Relaxed surfaces of Rh3Al5O12 (R3)

Miller indices refer to the conventional cell with roughly a = 4.9 Å, c = 26.6 Å. A slab's termination, or an adsorbate's site, needn't be the most stable one. Unless it was free, the lattice is the bulk crystal's, which may come from another functional.

A (0001) slab (10 Al, 24 O and 6 Rh atoms), relaxed in r2SCAN with the first 20 atoms held:
40
Lattice="4.9154 0 0 -2.4577 4.2569 0 0 0 31.6998" pbc="T T F"
Al 2.458 1.419 11.513
O 1.493 0.136 12.468
O 4.051 1.225 12.468
O 1.829 2.896 12.468
Rh 0 2.838 13.379
Al 0 0 13.782
O 0.641 1.481 14.722
O -1.496 2.962 14.722
O 0.855 4.071 14.722
Rh 2.458 1.419 15.634
Al 0 2.838 16.065
O 1.704 0.045 16.955
O 4.024 1.453 16.955
O 1.645 2.759 16.955
Al 0 0 17.782
Al 2.458 1.419 18.294
O 3.473 0.12 19.082
O 0.825 1.189 19.082
O 3.075 2.948 19.082
Rh 0 2.838 20.026
Al 0 0 8.077
O -0.817 1.493 8.104
O 1.573 2.803 8.104
O -0.756 4.218 8.104
Al 2.458 1.419 8.9
Al 0 2.838 9.188
O 3.092 0.088 10.202
O 0.988 1.535 10.202
O 3.293 2.633 10.202
Rh 0 0 11.13
Al 0 0 20.405
O -0.655 1.47 21.366
O 1.512 2.955 21.366
O -0.858 4.089 21.366
Rh 2.458 1.419 22.377
Al 0 2.838 22.6
O 0.9 1.567 23.595
O -1.551 2.693 23.595
O 0.65 4.253 23.595
Rh 0 0 24.207

A (0001) slab (10 Al, 24 O and 6 Rh atoms), relaxed in r2SCAN with the first 20 atoms held:
40
Lattice="4.9154 0 0 -2.4577 4.2569 0 0 0 31.6192" pbc="T T F"
Al 2.458 1.419 11.553
O 3.42 0.124 12.494
O 0.855 1.233 12.494
O 3.098 2.9 12.494
Rh 0 2.838 13.406
Al 0 0 13.837
O -0.754 1.464 14.726
O 1.567 2.872 14.726
O -0.813 4.178 14.726
Al 2.458 1.419 15.554
Al 0 2.838 16.065
O 3.075 0.11 16.854
O 1.016 1.539 16.854
O 3.282 2.608 16.854
Rh 0 0 17.798
Al 2.458 1.419 18.18
O 1.493 0.136 19.135
O 4.051 1.225 19.135
O 1.829 2.896 19.135
Rh 0 2.838 20.046
Al 0 0 7.856
O 0.718 1.524 7.97
O -1.497 2.874 7.97
O 0.779 4.117 7.97
Rh 2.458 1.419 8.969
Al 0 2.838 9.091
O 1.82 0.022 10.242
O 3.986 1.565 10.242
O 1.567 2.67 10.242
Rh 0 0 11.144
Al 0 0 20.4
O 0.655 1.447 21.408
O -1.532 2.966 21.408
O 0.877 4.101 21.408
Rh 2.458 1.419 22.4
Al 0 2.838 22.695
Al 0 0 23.579
O -0.824 1.496 23.603
O 1.574 2.795 23.603
O -0.75 4.223 23.603

A (10-14) slab (15 Al, 36 O and 9 Rh atoms), relaxed in r2SCAN with the first 20 atoms held:
60
Lattice="4.9154 0 0 0 10.552 0 0 0 23.815" pbc="T T F"
O 1.645 4.445 10.759
O 0.855 1.856 10.853
O 0.825 7.082 10.938
O 1.594 9.749 10.876
Al 2.458 0.964 11.202
Al 0 3.652 11.17
Al 2.458 6.294 11.168
Al 0 8.84 11.226
O 3.42 2.453 11.788
O 3.473 7.657 11.839
O 3.951 10.335 11.795
O 4.024 5.147 11.859
Rh 0 1.387 12.615
Rh 2.458 4.052 12.598
Al 0 6.626 12.639
Rh 2.458 9.281 12.628
O 0.641 3.25 13.037
O 1.704 5.904 13.046
O 0.617 8.426 13.043
O 1.829 0.588 13.056
O 4.094 2.346 7.204
O 4.036 7.583 7.243
O 3.325 10.255 7.215
O 3.268 4.921 7.348
Al 2.649 1.367 7.7
Al 4.74 4.023 7.716
Al 2.606 6.584 7.739
Al 4.74 9.249 7.706
O 0.965 0.186 8.062
O 0.992 5.392 8.144
O 1.474 8.066 8.069
O 1.565 2.855 8.17
Rh 0.027 1.781 8.972
Al 2.412 4.363 9.01
Rh 0.009 7.027 8.992
Rh 2.426 9.675 8.969
O 3.112 0.965 9.47
O 4.147 3.631 9.469
O 3.071 6.176 9.479
O 4.267 8.871 9.482
O 4.102 6.708 14.342
O 3.305 4.136 14.423
O 3.325 9.399 14.412
O 4.061 1.496 14.454
Al 0.041 3.265 14.841
Al 2.403 5.96 14.817
Al 0.025 8.58 14.8
Al 2.431 0.609 14.853
O 1.483 2.079 15.376
O 0.963 4.754 15.363
O 1.03 9.93 15.444
O 1.559 7.478 15.452
Al 2.578 8.948 16.041
Rh 4.832 6.335 16.141
Rh 4.847 1.005 16.187
Rh 2.527 3.675 16.165
O 3.066 0.11 16.548
O 3.101 5.531 16.538
O 4.105 8.153 16.495
O 4.275 2.865 16.571

A (10-17) slab (20 Al, 48 O and 12 Rh atoms), relaxed in r2SCAN with the first 31 atoms held:
80
Lattice="4.9154 0 0 -2.4577 13.3337 0 0 0 26.1985" pbc="T T F"
O -0.891 5.421 10.881
O 0.617 8.898 11.139
Al 0 7.055 11.234
Al 2.458 1.216 11.374
O 3.42 2.808 11.538
O -0.864 12.76 11.536
O 1.704 6.47 11.82
Rh 2.458 4.566 11.887
Al 2.458 11.979 12.118
O 3.951 0.238 12.262
O -1.633 10.208 12.312
O 0.641 3.911 12.526
Rh 0 2.004 12.621
Al 0 9.511 12.746
O -0.813 7.62 12.85
O 1.016 11.005 13.026
O 1.829 1.353 13.261
Rh 0 12.781 13.349
Al 2.458 6.967 13.459
O 3.313 5.152 13.637
O 1.567 8.592 13.721
O -1.84 12.069 13.979
Al 2.458 10.227 14.074
Al 0 4.387 14.214
O 4.051 2.597 14.376
O 0.962 5.979 14.378
Rh 0 7.737 14.727
O -0.754 9.641 14.66
Al 2.458 1.816 14.958
O 1.493 3.409 15.102
O 3.282 0.045 15.152
O 4.113 1.205 7.245
Al 2.582 0.607 7.943
O 0.845 12.167 7.926
O 1.717 2.218 8.039
O 2.754 5.417 8.093
Al 2.529 3.776 8.564
O 1.574 9.654 8.644
Al 2.311 11.385 8.622
O -1.483 12.938 8.561
Rh 0.026 1.466 8.923
O 4.177 3.276 9.074
Al 0.119 8.785 9.338
O -0.989 10.373 9.283
Al 2.394 6.373 9.496
O 0.793 7.115 9.459
O 3.154 0.717 9.736
Rh -0.014 12.145 9.734
O 3.458 7.853 10.011
O 1.627 4.383 10.085
Rh 2.463 9.596 10.438
O 1.809 11.522 10.45
Al -0.019 3.828 10.624
O 0.861 1.935 10.8
O 3.102 7.076 15.406
Rh 2.447 5.188 15.471
Al 2.474 12.675 15.622
O 1.637 10.788 15.715
O 1.06 0.845 15.954
O -0.656 4.496 16.132
Rh 0.027 2.607 16.2
Al -0.063 10.135 16.334
O 0.848 8.318 16.48
O -0.927 11.778 16.573
Al 0.091 13.279 16.777
O 3.1 1.865 16.942
Al 2.471 7.571 17.118
O -1.505 9.145 17.212
O 1.583 5.787 17.275
O 1.64 12.737 17.441
Rh 2.359 10.871 17.552
Al -0.003 4.965 17.785
Al 2.57 3.198 17.926
O 0.879 3.312 17.978
O -0.91 6.571 18.01
O 0.617 10.236 18.133
Rh 0.062 8.354 18.298
O 3.593 4.182 18.867
O 1.845 7.775 18.928
Rh 2.457 5.928 19.194

A (11-26) slab (25 Al, 60 O and 15 Rh atoms), relaxed in r2SCAN with the first 30 atoms held:
100
Lattice="8.5138 0 0 2.8379 10.1632 0 0 0 24.9009" pbc="T T F"
O 5.49 4.838 10.524
O 8.637 4.786 10.618
O 10.053 9.764 10.622
Rh 8.514 2.887 11.277
Al 9.933 7.929 11.256
Al 5.676 3.239 11.472
Al 7.095 8.377 11.503
O 5.812 1.367 12.144
O 2.644 1.318 12.232
O 7.129 6.448 12.227
O 4.178 6.41 12.296
O 9.978 6.381 12.347
Rh 4.257 9.894 12.342
O 8.572 1.205 12.437
Rh 2.838 4.861 12.368
O 8.624 8.768 12.425
Al 7.095 0.065 12.526
O 7.157 3.752 12.488
Al 8.514 5.238 12.577
O 2.608 8.668 12.607
O 1.233 3.649 12.675
O 4.381 3.597 12.769
O 5.796 8.576 12.774
Rh 4.257 1.698 13.429
Al 5.676 6.741 13.407
Al 1.419 2.051 13.623
Al 2.838 7.189 13.655
O 1.555 0.178 14.295
O 6.901 0.13 14.383
O 2.872 5.259 14.378
O 5.834 3.626 7.691
Al 5.895 5.312 7.848
Al 4.455 0.247 7.901
O 2.612 3.725 7.978
O 7.103 8.725 7.976
O 5.827 1.131 8.121
Rh 1.403 2.158 8.111
O 8.533 3.559 8.108
O 9.924 8.648 8.132
O 4.081 8.781 8.094
O 8.283 1.032 8.235
O 7.24 6.22 8.185
Rh 2.787 7.252 8.16
Al 7.111 2.436 8.295
O 9.68 6.131 8.26
O 4.352 5.913 8.391
Al 8.504 7.543 8.395
O 2.913 0.748 8.451
Rh 4.177 4 9.121
Al 1.291 4.562 9.067
Al 5.503 8.996 9.115
Al 2.739 9.668 9.116
O 1.543 2.529 10.009
O 6.877 2.521 10.134
O 2.849 7.534 10.102
Rh 5.674 0.926 10.21
O 5.679 7.523 10.233
O 8.398 7.6 10.236
O 4.273 2.358 10.313
O 2.879 4.914 10.319
Rh 7.093 6.054 10.254
O 4.315 9.959 10.291
Al 2.787 1.201 10.38
Al 4.224 6.354 10.427
O 6.845 9.854 10.458
Rh 7.102 3.701 14.508
O 8.438 5.255 14.489
Rh 8.523 8.753 14.472
O 4.326 0.034 14.55
Al 4.177 3.989 14.626
O 5.661 5.161 14.591
O 4.38 7.61 14.62
Al 5.691 9.09 14.591
O 2.886 2.555 14.669
O 6.891 7.513 14.691
O 8.617 2.372 14.843
O 5.519 2.451 14.784
O 10.049 7.429 14.836
Rh 8.531 0.482 15.669
Al 5.759 0.942 15.824
Al 1.574 5.461 15.785
Al 7.404 6.234 15.81
O 5.486 9.131 16.409
O 4.155 3.944 16.459
O 8.658 9.202 16.485
O 7.18 4.11 16.557
Rh 4.269 7.643 16.645
Al 9.981 7.823 16.613
Rh 2.789 2.439 16.679
Al 8.475 2.779 16.665
O 1.374 3.895 16.653
Al 5.572 4.769 16.723
O 7.177 1.456 16.811
O 8.793 6.491 16.8
O 2.827 8.97 16.761
O 2.706 6.46 16.898
O 4.345 1.177 17.026
O 1.186 1.397 17.037
O 5.958 6.403 16.989
Rh 6.961 9.478 17.486
